Relaxed point defects in AlO2Zn2N (P63mc)

Each is one defect in a periodic cell, named by the atoms that it adds and removes. Nearby atoms may have rearranged, and its site needn't be the most stable one. Unless it was free, the lattice is the bulk crystal's, which may come from another functional.

Al in place of one N atom (Al19N17O36Zn36, charge +2), relaxed in r2SCAN:
108
Lattice="9.4781 0 0 4.7391 8.2083 0 0 0 15.5815" pbc="T T T"
Al 3.186 1.847 0.002
Al 6.294 1.844 0.007
Al 7.904 4.545 0.018
Al 11.052 4.545 0.016
Al 4.739 4.579 0.05
Al 6.32 7.296 0.031
Al 9.476 7.321 0.006
Al 12.635 7.299 0.036
O 9.473 1.847 1.818
O 3.233 1.879 1.819
O 6.252 1.871 1.829
O 9.47 7.347 1.835
O 7.915 4.499 1.853
O 11.041 4.498 1.851
O 4.738 4.616 1.898
O 6.324 7.278 1.886
O 12.628 7.285 1.895
Zn 1.621 0.973 2.404
Zn 7.858 0.975 2.442
Zn 7.946 6.33 2.483
Zn 10.997 6.332 2.468
Zn 4.734 0.931 2.645
Zn 3.172 3.662 2.63
Zn 6.302 3.662 2.627
Zn 4.738 6.416 2.641
Zn 9.478 3.618 2.664
O 1.785 1.037 4.319
O 7.746 1.021 4.366
O 8.035 6.229 4.444
O 10.912 6.221 4.434
O 4.756 0.882 4.573
O 9.479 3.517 4.607
O 3.209 3.738 4.563
O 6.276 3.731 4.561
O 4.733 6.587 4.719
Zn 6.709 7.444 4.839
Zn 12.253 7.417 4.809
Zn 9.521 1.692 5.219
Zn 3.23 1.912 5.322
Zn 6.279 1.911 5.327
Zn 9.48 7.271 5.331
Zn 7.916 4.475 5.368
Zn 11.045 4.472 5.365
Zn 4.746 4.627 5.401
Al 4.74 7.742 6.19
N 3.14 1.818 7.315
N 6.331 1.821 7.319
N 7.891 4.564 7.35
N 11.058 4.56 7.346
N 6.204 7.281 7.312
N 9.477 7.293 7.308
N 12.757 7.297 7.315
N 4.735 4.51 7.392
Al 4.737 0.908 7.822
Al 7.881 6.39 7.81
Al 11.076 6.395 7.808
Al 1.572 0.965 7.868
Al 7.902 0.983 7.892
Al 3.141 3.625 7.864
Al 6.335 3.629 7.864
Al 9.47 3.705 7.938
Al 4.744 6.215 8.078
O 4.734 0.921 9.632
O 7.862 6.429 9.618
O 11.097 6.427 9.615
O 1.566 0.905 9.662
O 7.9 0.904 9.681
O 3.151 3.64 9.673
O 6.326 3.643 9.673
O 9.479 3.727 9.734
O 4.74 6.35 9.816
Zn 9.477 1.87 10.447
Zn 9.482 7.295 10.407
Zn 3.159 1.815 10.457
Zn 6.308 1.82 10.458
Zn 4.74 4.476 10.521
Zn 7.869 4.618 10.462
Zn 11.09 4.617 10.462
Zn 6.338 7.324 10.52
Zn 12.622 7.319 10.522
O 9.476 7.29 12.315
O 3.146 1.833 12.355
O 6.318 1.835 12.355
O 9.472 1.822 12.353
O 4.735 4.56 12.403
O 7.881 4.583 12.36
O 11.063 4.584 12.36
O 6.322 7.306 12.409
O 12.627 7.305 12.41
Zn 4.733 0.906 13.113
Zn 9.47 3.661 13.113
Zn 1.571 0.928 13.167
Zn 7.888 0.928 13.165
Zn 3.145 3.655 13.162
Zn 6.321 3.653 13.165
Zn 4.734 6.385 13.174
Zn 7.912 6.392 13.168
Zn 11.036 6.393 13.171
N 4.741 0.92 15.086
N 3.169 3.67 15.135
N 6.313 3.668 15.139
N 9.479 3.654 15.094
N 1.592 0.922 15.157
N 7.889 0.922 15.156
N 4.739 6.402 15.158
N 7.904 6.385 15.156
N 11.055 6.386 15.16
Al 9.476 1.843 15.578

Al in place of one N atom (Al19N17O36Zn36, charge +4), loosely relaxed in r2SCAN:
108
Lattice="9.4781 0 0 4.7391 8.2083 0 0 0 15.5815" pbc="T T T"
Al 4.738 4.561 0.021
Al 9.479 7.297 0.016
O 9.466 1.827 1.847
O 3.245 1.892 1.838
O 6.229 1.891 1.842
O 4.736 4.561 1.848
O 7.794 4.605 1.841
O 11.153 4.597 1.845
O 6.304 7.182 1.838
O 12.652 7.189 1.846
Zn 1.732 0.82 1.947
O 9.477 7.295 1.862
Zn 7.737 0.822 2.026
Zn 9.472 3.829 2.018
Zn 4.735 0.889 2.671
Zn 3.201 3.672 2.676
Zn 6.272 3.674 2.676
Zn 4.739 6.332 2.679
Zn 7.915 6.397 2.673
Zn 11.037 6.394 2.672
Zn 9.541 1.797 3.713
O 4.749 0.909 4.584
O 3.159 3.639 4.581
O 6.333 3.645 4.581
O 4.753 6.39 4.584
O 7.911 6.38 4.585
O 11.07 6.378 4.585
O 8.137 1.041 4.927
O 9.485 3.369 4.947
O 1.353 1.043 4.991
Zn 3.189 1.842 5.383
Zn 6.316 1.843 5.374
Zn 4.748 4.557 5.385
Zn 7.884 4.561 5.38
Zn 11.088 4.555 5.379
Zn 6.327 7.265 5.386
Zn 9.493 7.293 5.393
Zn 12.66 7.275 5.378
Al 9.461 1.823 5.969
N 3.174 1.831 7.374
N 6.312 1.832 7.369
N 4.741 4.557 7.367
N 7.889 4.564 7.375
N 11.073 4.56 7.372
N 6.322 7.276 7.379
N 9.482 7.292 7.375
N 12.646 7.28 7.372
Al 4.744 0.903 7.876
Al 3.176 3.653 7.879
Al 6.312 3.655 7.877
Al 4.746 6.368 7.88
Al 7.905 6.383 7.874
Al 11.06 6.385 7.874
Al 1.766 0.802 7.958
Al 7.725 0.808 7.96
Al 9.479 3.857 7.959
O 1.55 0.93 9.708
O 4.744 0.916 9.686
O 7.932 0.928 9.711
O 3.154 3.641 9.686
O 6.333 3.642 9.684
O 9.481 3.607 9.708
O 4.745 6.394 9.688
O 7.903 6.381 9.686
O 11.069 6.379 9.685
Zn 4.745 4.559 10.419
Zn 9.487 7.295 10.444
Zn 3.178 1.836 10.473
Zn 6.309 1.84 10.474
Zn 7.885 4.567 10.472
Zn 11.081 4.564 10.474
Zn 6.324 7.278 10.472
Zn 12.649 7.276 10.476
Zn 9.482 1.822 10.583
O 4.735 4.558 12.323
O 9.477 7.294 12.345
O 3.148 1.818 12.381
O 6.322 1.821 12.38
O 7.902 4.556 12.378
O 11.046 4.555 12.38
O 6.317 7.301 12.38
O 12.636 7.301 12.381
O 9.472 1.821 12.507
Zn 4.737 0.89 13.114
Zn 3.175 3.659 13.108
Zn 6.294 3.66 13.109
Zn 4.736 6.356 13.109
Zn 7.913 6.391 13.114
Zn 11.039 6.392 13.117
Zn 1.615 0.885 13.158
Zn 7.849 0.884 13.163
Zn 9.472 3.694 13.162
N 4.74 0.903 15.102
N 3.174 3.662 15.093
N 6.304 3.659 15.094
N 4.737 6.369 15.094
N 7.91 6.392 15.102
N 11.05 6.391 15.107
N 1.6 0.902 15.229
N 7.878 0.904 15.226
N 9.476 3.675 15.226
Al 9.473 1.827 15.475
Al 3.224 1.868 15.551
Al 6.256 1.864 15.559
Al 7.831 4.596 15.558
Al 11.119 4.593 15.561
Al 6.314 7.216 15.551
Al 12.639 7.226 15.562

Al in place of one N atom (Al19N17O36Zn36, charge -2), loosely relaxed in r2SCAN:
108
Lattice="9.4781 0 0 4.7391 8.2083 0 0 0 15.5815" pbc="T T T"
Al 3.183 1.833 0.004
Al 9.479 1.82 0.007
Al 4.741 4.556 0.046
Al 7.878 4.577 -0.001
Al 11.079 4.574 0
Al 6.321 7.272 0.002
Al 9.48 7.293 0.054
O 9.468 1.817 1.834
O 3.226 1.858 1.809
O 6.225 1.878 1.789
O 7.821 4.604 1.802
O 11.132 4.599 1.803
O 6.32 7.213 1.807
O 12.64 7.176 1.789
O 4.739 4.555 1.862
O 9.485 7.295 1.886
Zn 7.781 0.834 2.315
Zn 1.67 0.856 2.427
Zn 9.479 3.758 2.396
Zn 4.742 0.918 2.732
Zn 3.161 3.644 2.679
Zn 6.316 3.649 2.679
Zn 4.743 6.372 2.679
Zn 7.895 6.378 2.726
Zn 11.067 6.375 2.735
O 7.619 0.746 4.188
O 1.681 0.842 4.303
O 9.467 3.815 4.268
Zn 9.332 1.781 4.437
O 4.708 0.925 4.634
O 3.154 3.644 4.59
O 6.321 3.633 4.587
O 4.733 6.386 4.588
O 7.869 6.371 4.629
O 11.058 6.351 4.636
Zn 3.053 1.803 5.394
Zn 6.405 1.787 5.39
Zn 7.966 4.486 5.39
Zn 10.983 4.475 5.394
Zn 4.742 4.556 5.388
Zn 9.471 7.29 5.389
Zn 6.287 7.39 5.391
Zn 12.655 7.384 5.389
Al 9.493 1.833 6.649
N 3.258 1.832 7.405
N 6.252 1.827 7.403
N 4.76 4.561 7.383
N 7.877 4.621 7.398
N 11.126 4.638 7.406
N 6.362 7.24 7.398
N 12.615 7.216 7.401
N 9.487 7.295 7.4
Al 1.748 0.843 7.898
Al 7.755 0.811 7.87
Al 4.753 0.903 7.878
Al 6.344 3.648 7.852
Al 3.178 3.653 7.853
Al 9.516 3.834 7.887
Al 4.758 6.389 7.852
Al 7.914 6.391 7.872
Al 11.064 6.394 7.88
O 1.644 0.895 9.725
O 4.757 0.905 9.71
O 7.874 0.886 9.707
O 6.343 3.641 9.69
O 3.176 3.652 9.691
O 9.499 3.708 9.717
O 4.756 6.389 9.69
O 7.922 6.395 9.706
O 11.067 6.397 9.713
Zn 9.489 1.831 10.339
Zn 4.765 4.559 10.397
Zn 7.9 4.576 10.448
Zn 6.337 7.284 10.449
Zn 9.492 7.298 10.45
Zn 3.201 1.843 10.453
Zn 6.329 1.829 10.452
Zn 11.098 4.577 10.453
Zn 12.661 7.283 10.453
O 9.481 1.826 12.305
O 4.744 4.561 12.32
O 3.164 1.831 12.372
O 6.324 1.826 12.375
O 7.902 4.563 12.372
O 11.067 4.559 12.373
O 6.322 7.298 12.371
O 9.483 7.298 12.362
O 12.645 7.296 12.375
Zn 1.57 0.921 13.117
Zn 4.74 0.902 13.125
Zn 7.916 0.92 13.121
Zn 9.481 3.634 13.118
Zn 3.181 3.659 13.124
Zn 6.308 3.658 13.118
Zn 4.744 6.365 13.119
Zn 7.911 6.392 13.128
Zn 11.051 6.388 13.124
N 1.588 0.911 15.127
N 4.737 0.897 15.101
N 7.889 0.907 15.139
N 3.171 3.654 15.102
N 6.313 3.658 15.094
N 9.48 3.652 15.131
N 4.746 6.369 15.096
N 7.91 6.394 15.106
N 11.049 6.389 15.1
Al 6.284 1.841 15.57
Al 12.638 7.256 15.57

Al in place of one N atom (Al19N17O36Zn36, charge +3, atomic moments summing to 0.7 μB), loosely relaxed in r2SCAN:
108
Lattice="9.4781 0 0 4.7391 8.2083 0 0 0 15.5815" pbc="T T T"
Al 6.315 1.813 0.035
Al 4.739 4.568 0.006
Al 7.889 4.562 0.031
Al 11.041 4.559 0.023
Al 9.469 7.289 0.013
Al 12.627 7.297 0.028
O 3.268 1.873 1.798
O 9.361 1.855 1.82
O 6.31 7.204 1.819
O 6.332 1.806 1.889
O 11.024 4.548 1.89
O 4.762 4.589 1.852
O 7.891 4.569 1.887
O 9.457 7.293 1.857
O 12.623 7.312 1.885
Zn 1.577 0.89 1.974
Zn 3.2 3.709 2.508
Zn 4.749 0.889 2.598
Zn 6.309 3.637 2.598
Zn 9.428 3.653 2.594
Zn 4.718 6.398 2.611
Zn 7.897 6.393 2.622
Zn 11.034 6.394 2.595
Zn 7.886 0.898 2.671
Zn 1.704 2.119 3.998
O 4.783 0.877 4.541
O 3.07 3.551 4.532
O 4.699 6.389 4.545
O 11.032 6.367 4.547
O 6.288 3.644 4.553
O 7.869 6.402 4.559
O 7.992 0.979 4.668
O 9.48 3.397 4.68
Zn 7.826 4.603 5.347
Zn 6.31 1.842 5.368
Zn 4.735 4.594 5.358
Zn 11.049 4.623 5.405
Zn 6.272 7.211 5.388
Zn 9.46 7.274 5.382
Zn 12.606 7.262 5.366
O 1.289 1.058 5.632
Zn 3.585 1.911 5.592
Al 9.19 1.868 5.646
N 4.7 4.552 7.332
N 7.859 4.554 7.325
N 12.625 7.286 7.348
N 6.278 1.827 7.351
N 11.042 4.535 7.359
N 6.314 7.202 7.37
N 9.465 7.281 7.364
N 3.239 1.846 7.451
Al 1.722 0.809 7.671
Al 4.758 0.87 7.945
Al 7.762 0.859 7.894
Al 3.155 3.661 7.919
Al 6.278 3.654 7.859
Al 9.428 3.766 7.885
Al 4.726 6.363 7.876
Al 7.892 6.364 7.879
Al 11.037 6.377 7.874
O 1.522 0.937 9.492
O 9.446 3.616 9.648
O 4.74 0.889 9.732
O 7.899 0.924 9.658
O 6.293 3.65 9.657
O 3.138 3.652 9.71
O 4.715 6.38 9.676
O 7.893 6.37 9.681
O 11.043 6.369 9.67
Zn 3.108 1.801 10.439
Zn 6.303 7.332 10.403
Zn 6.311 1.849 10.474
Zn 9.499 1.8 10.462
Zn 4.729 4.565 10.476
Zn 7.861 4.551 10.464
Zn 11.031 4.554 10.47
Zn 9.468 7.265 10.489
Zn 12.618 7.284 10.459
O 6.308 7.314 12.325
O 3.129 1.81 12.357
O 6.313 1.832 12.364
O 9.482 1.811 12.365
O 7.878 4.546 12.357
O 4.738 4.554 12.374
O 11.034 4.559 12.365
O 9.476 7.278 12.382
O 12.612 7.29 12.353
Zn 4.738 0.902 13.117
Zn 7.876 0.898 13.128
Zn 3.143 3.654 13.121
Zn 9.456 3.651 13.137
Zn 4.72 6.39 13.115
Zn 7.882 6.373 13.118
Zn 1.571 0.896 13.165
Zn 6.309 3.64 13.17
Zn 11.051 6.374 13.172
N 4.75 0.902 15.108
N 7.879 0.901 15.111
N 3.152 3.667 15.122
N 9.467 3.657 15.127
N 4.72 6.384 15.106
N 7.899 6.374 15.109
N 1.575 0.913 15.224
N 6.316 3.642 15.158
N 11.054 6.379 15.16
Al 3.212 1.851 15.534
Al 9.411 1.846 15.551
Al 6.31 7.229 15.553

Al in place of one N atom (Al19N17O36Zn36, charge +1, atomic moments summing to 0.6 μB), loosely relaxed in r2SCAN:
108
Lattice="9.4781 0 0 4.7391 8.2083 0 0 0 15.5815" pbc="T T T"
Al 3.184 1.846 0.003
Al 6.296 1.845 0.006
Al 7.904 4.547 0.014
Al 11.053 4.546 0.014
Al 4.739 4.581 0.048
Al 6.32 7.297 0.024
Al 9.477 7.322 0.003
Al 12.638 7.299 0.027
O 3.229 1.876 1.816
O 6.255 1.871 1.822
O 9.476 1.851 1.808
O 7.914 4.497 1.841
O 11.045 4.496 1.841
O 9.473 7.347 1.822
O 4.738 4.614 1.887
O 6.323 7.282 1.868
O 12.633 7.286 1.874
Zn 1.616 0.97 2.424
Zn 7.864 0.973 2.448
Zn 7.945 6.331 2.485
Zn 11.003 6.332 2.473
Zn 4.737 0.929 2.648
Zn 3.175 3.664 2.642
Zn 6.303 3.664 2.639
Zn 9.478 3.622 2.672
Zn 4.741 6.416 2.655
O 1.768 1.028 4.332
O 7.752 1.019 4.367
O 8.052 6.216 4.433
O 10.898 6.21 4.428
O 4.753 0.882 4.572
O 9.48 3.509 4.612
O 3.208 3.729 4.571
O 6.274 3.726 4.569
O 4.727 6.588 4.728
Zn 6.714 7.422 4.847
Zn 12.249 7.406 4.807
Zn 9.511 1.692 5.251
Zn 3.222 1.902 5.325
Zn 6.28 1.903 5.327
Zn 9.479 7.269 5.332
Zn 7.917 4.474 5.37
Zn 11.043 4.472 5.368
Zn 4.744 4.631 5.405
Al 4.739 7.739 6.2
N 3.132 1.815 7.324
N 6.335 1.819 7.326
N 6.2 7.277 7.336
N 9.478 7.295 7.318
N 12.761 7.293 7.34
N 4.735 4.505 7.405
N 7.889 4.569 7.359
N 11.057 4.562 7.357
Al 4.737 0.91 7.821
Al 7.878 6.396 7.809
Al 11.08 6.4 7.809
Al 1.553 0.965 7.866
Al 7.923 0.992 7.887
Al 3.138 3.623 7.867
Al 6.338 3.627 7.866
Al 9.467 3.706 7.945
Al 4.743 6.214 8.087
O 4.733 0.925 9.634
O 7.861 6.432 9.621
O 11.099 6.431 9.619
O 1.563 0.907 9.665
O 7.9 0.909 9.683
O 3.149 3.638 9.678
O 6.327 3.642 9.678
O 9.479 3.743 9.746
O 4.738 6.343 9.828
Zn 9.476 1.878 10.436
Zn 9.481 7.297 10.396
Zn 3.152 1.813 10.452
Zn 6.308 1.818 10.453
Zn 4.739 4.47 10.518
Zn 7.865 4.623 10.46
Zn 11.093 4.623 10.461
Zn 6.334 7.327 10.511
Zn 12.624 7.326 10.515
O 9.474 1.827 12.346
O 9.477 7.294 12.31
O 3.148 1.835 12.354
O 6.319 1.836 12.354
O 4.736 4.559 12.403
O 7.881 4.585 12.361
O 11.066 4.586 12.362
O 6.322 7.307 12.404
O 12.628 7.307 12.407
Zn 4.734 0.908 13.109
Zn 9.472 3.662 13.108
Zn 1.571 0.93 13.158
Zn 7.893 0.93 13.157
Zn 3.146 3.654 13.159
Zn 6.322 3.653 13.161
Zn 4.735 6.386 13.165
Zn 7.913 6.395 13.161
Zn 11.036 6.397 13.165
N 1.591 0.924 15.145
N 4.742 0.922 15.082
N 7.89 0.924 15.144
N 3.17 3.668 15.129
N 6.312 3.668 15.132
N 9.48 3.657 15.086
N 4.74 6.401 15.145
N 7.905 6.386 15.145
N 11.056 6.386 15.15
Al 9.477 1.844 15.574

Al in place of one N atom (Al19N17O36Zn36, charge -1, atomic moments summing to 0.4 μB), loosely relaxed in r2SCAN:
108
Lattice="9.4781 0 0 4.7391 8.2083 0 0 0 15.5815" pbc="T T T"
Al 6.297 1.836 0.003
Al 9.479 1.821 0.011
Al 4.74 4.557 0.045
Al 12.639 7.27 0.004
Al 9.479 7.294 0.054
O 9.474 1.819 1.844
O 3.232 1.866 1.804
O 6.248 1.861 1.812
O 7.816 4.604 1.8
O 11.138 4.599 1.8
O 6.318 7.202 1.804
O 12.636 7.212 1.812
O 4.736 4.554 1.864
O 9.476 7.29 1.886
Zn 1.675 0.847 2.384
Zn 7.8 0.851 2.412
Zn 9.475 3.761 2.366
Zn 4.732 0.913 2.711
Zn 3.16 3.644 2.675
Zn 6.313 3.648 2.672
Zn 4.739 6.372 2.672
Zn 7.89 6.374 2.724
Zn 11.059 6.369 2.714
O 9.482 3.872 4.246
O 1.759 0.817 4.263
O 7.756 0.834 4.301
Zn 9.505 1.86 4.463
O 4.741 0.922 4.618
O 3.15 3.642 4.589
O 6.322 3.641 4.584
O 4.736 6.388 4.584
O 7.874 6.373 4.627
O 11.073 6.382 4.621
Zn 3.084 1.796 5.374
Zn 6.389 1.802 5.372
Zn 7.966 4.494 5.379
Zn 10.994 4.507 5.375
Zn 4.739 4.56 5.378
Zn 9.47 7.289 5.379
Zn 6.291 7.391 5.38
Zn 12.659 7.374 5.373
Al 9.512 1.839 6.683
N 3.208 1.808 7.389
N 6.274 1.822 7.382
N 4.722 4.543 7.374
N 7.837 4.633 7.383
N 11.079 4.61 7.388
N 6.354 7.197 7.384
N 12.617 7.244 7.383
N 9.484 7.295 7.39
Al 3.144 3.635 7.848
Al 6.318 3.653 7.842
Al 4.745 6.371 7.842
Al 1.732 0.761 7.916
Al 7.752 0.814 7.949
Al 4.746 0.905 7.86
Al 9.438 3.856 7.909
Al 7.912 6.387 7.87
Al 11.059 6.389 7.862
O 1.638 0.867 9.733
O 4.756 0.91 9.691
O 3.15 3.635 9.684
O 6.324 3.646 9.678
O 9.478 3.71 9.729
O 4.743 6.381 9.678
O 7.923 6.391 9.704
O 11.071 6.391 9.694
O 7.863 0.886 9.751
Zn 9.5 1.83 10.353
Zn 4.737 4.553 10.394
Zn 9.497 7.299 10.441
Zn 3.188 1.824 10.456
Zn 6.309 1.848 10.462
Zn 7.878 4.574 10.458
Zn 11.079 4.574 10.456
Zn 6.326 7.254 10.46
Zn 12.658 7.268 10.464
O 9.485 1.826 12.31
O 4.74 4.559 12.312
O 3.166 1.824 12.371
O 6.322 1.826 12.374
O 7.897 4.56 12.373
O 11.063 4.562 12.372
O 6.319 7.292 12.374
O 9.487 7.299 12.35
O 12.644 7.297 12.375
Zn 1.571 0.916 13.125
Zn 4.743 0.898 13.135
Zn 7.916 0.922 13.128
Zn 9.479 3.634 13.125
Zn 3.178 3.656 13.122
Zn 6.3 3.658 13.125
Zn 4.74 6.36 13.127
Zn 7.916 6.393 13.127
Zn 11.051 6.391 13.133
N 1.59 0.909 15.135
N 4.744 0.899 15.108
N 7.896 0.911 15.134
N 3.173 3.655 15.095
N 6.311 3.654 15.099
N 9.482 3.655 15.135
N 4.741 6.372 15.101
N 7.913 6.393 15.101
N 11.052 6.394 15.106
Al 3.187 1.836 15.579
Al 7.875 4.577 15.576
Al 11.085 4.576 15.576
Al 6.322 7.266 15.579

Al in place of one Zn atom (Al19N18O36Zn35, charge +1), relaxed in r2SCAN:
108
Lattice="9.4781 0 0 4.7391 8.2083 0 0 0 15.5815" pbc="T T T"
Al 3.157 1.821 0.025
Al 6.318 1.821 0.025
Al 9.477 1.822 0.029
Al 4.737 4.558 0.014
Al 7.898 4.557 0.026
Al 11.056 4.557 0.026
Al 6.318 7.295 0.025
Al 9.477 7.294 0.015
Al 12.636 7.295 0.025
O 4.736 4.555 1.848
O 3.147 1.814 1.868
O 6.326 1.814 1.868
O 9.475 1.82 1.874
O 7.907 4.551 1.869
O 11.044 4.551 1.869
O 6.317 7.304 1.868
O 9.476 7.292 1.85
O 12.635 7.304 1.869
Zn 1.576 0.908 2.622
Zn 4.736 0.902 2.602
Zn 7.896 0.908 2.623
Zn 3.161 3.646 2.604
Zn 6.31 3.647 2.603
Zn 9.475 3.643 2.625
Zn 4.736 6.372 2.603
Zn 7.899 6.382 2.602
Zn 11.052 6.382 2.603
O 4.741 0.909 4.531
O 3.155 3.643 4.529
O 6.329 3.644 4.529
O 4.743 6.391 4.529
O 7.904 6.385 4.531
O 11.059 6.384 4.533
O 1.445 0.992 4.6
O 8.036 0.989 4.601
O 9.481 3.486 4.602
Zn 3.183 1.838 5.335
Zn 6.301 1.839 5.335
Al 9.48 1.821 5.271
Zn 4.743 4.561 5.326
Zn 7.88 4.573 5.334
Zn 11.084 4.569 5.336
Zn 6.323 7.273 5.333
Zn 9.484 7.297 5.343
Zn 12.644 7.271 5.335
N 9.476 1.821 7.161
N 3.158 1.821 7.314
N 6.319 1.822 7.315
N 4.738 4.556 7.313
N 7.897 4.556 7.313
N 11.058 4.555 7.314
N 6.317 7.293 7.312
N 9.477 7.293 7.324
N 12.639 7.293 7.315
Al 1.585 0.908 7.794
Al 4.74 0.909 7.82
Al 7.895 0.908 7.796
Al 3.164 3.648 7.819
Al 6.316 3.649 7.818
Al 9.479 3.652 7.796
Al 4.741 6.378 7.818
Al 7.901 6.383 7.82
Al 11.058 6.383 7.819
O 1.558 0.926 9.611
O 4.743 0.911 9.64
O 7.926 0.925 9.612
O 3.164 3.648 9.638
O 6.323 3.648 9.638
O 9.482 3.619 9.612
O 4.743 6.383 9.637
O 7.903 6.384 9.64
O 11.061 6.384 9.639
Zn 3.155 1.822 10.408
Zn 6.332 1.821 10.409
Zn 4.745 4.561 10.427
Zn 7.911 4.555 10.408
Zn 11.056 4.555 10.408
Zn 6.322 7.306 10.408
Zn 9.484 7.296 10.429
Zn 12.644 7.305 10.408
Zn 9.483 1.824 10.454
O 3.153 1.817 12.325
O 6.32 1.817 12.326
O 4.737 4.556 12.343
O 7.9 4.554 12.326
O 11.052 4.554 12.326
O 6.317 7.296 12.326
O 9.476 7.292 12.344
O 12.635 7.296 12.326
O 9.476 1.82 12.358
Zn 1.582 0.903 13.136
Zn 4.735 0.913 13.123
Zn 7.89 0.903 13.136
Zn 3.151 3.64 13.123
Zn 6.32 3.64 13.124
Zn 9.474 3.65 13.136
Zn 4.736 6.385 13.124
Zn 7.891 6.377 13.124
Zn 11.059 6.376 13.123
N 1.579 0.912 15.131
N 4.739 0.914 15.124
N 7.899 0.912 15.132
N 3.158 3.646 15.124
N 6.321 3.646 15.125
N 9.479 3.647 15.131
N 4.74 6.386 15.124
N 7.897 6.382 15.124
N 11.06 6.382 15.124
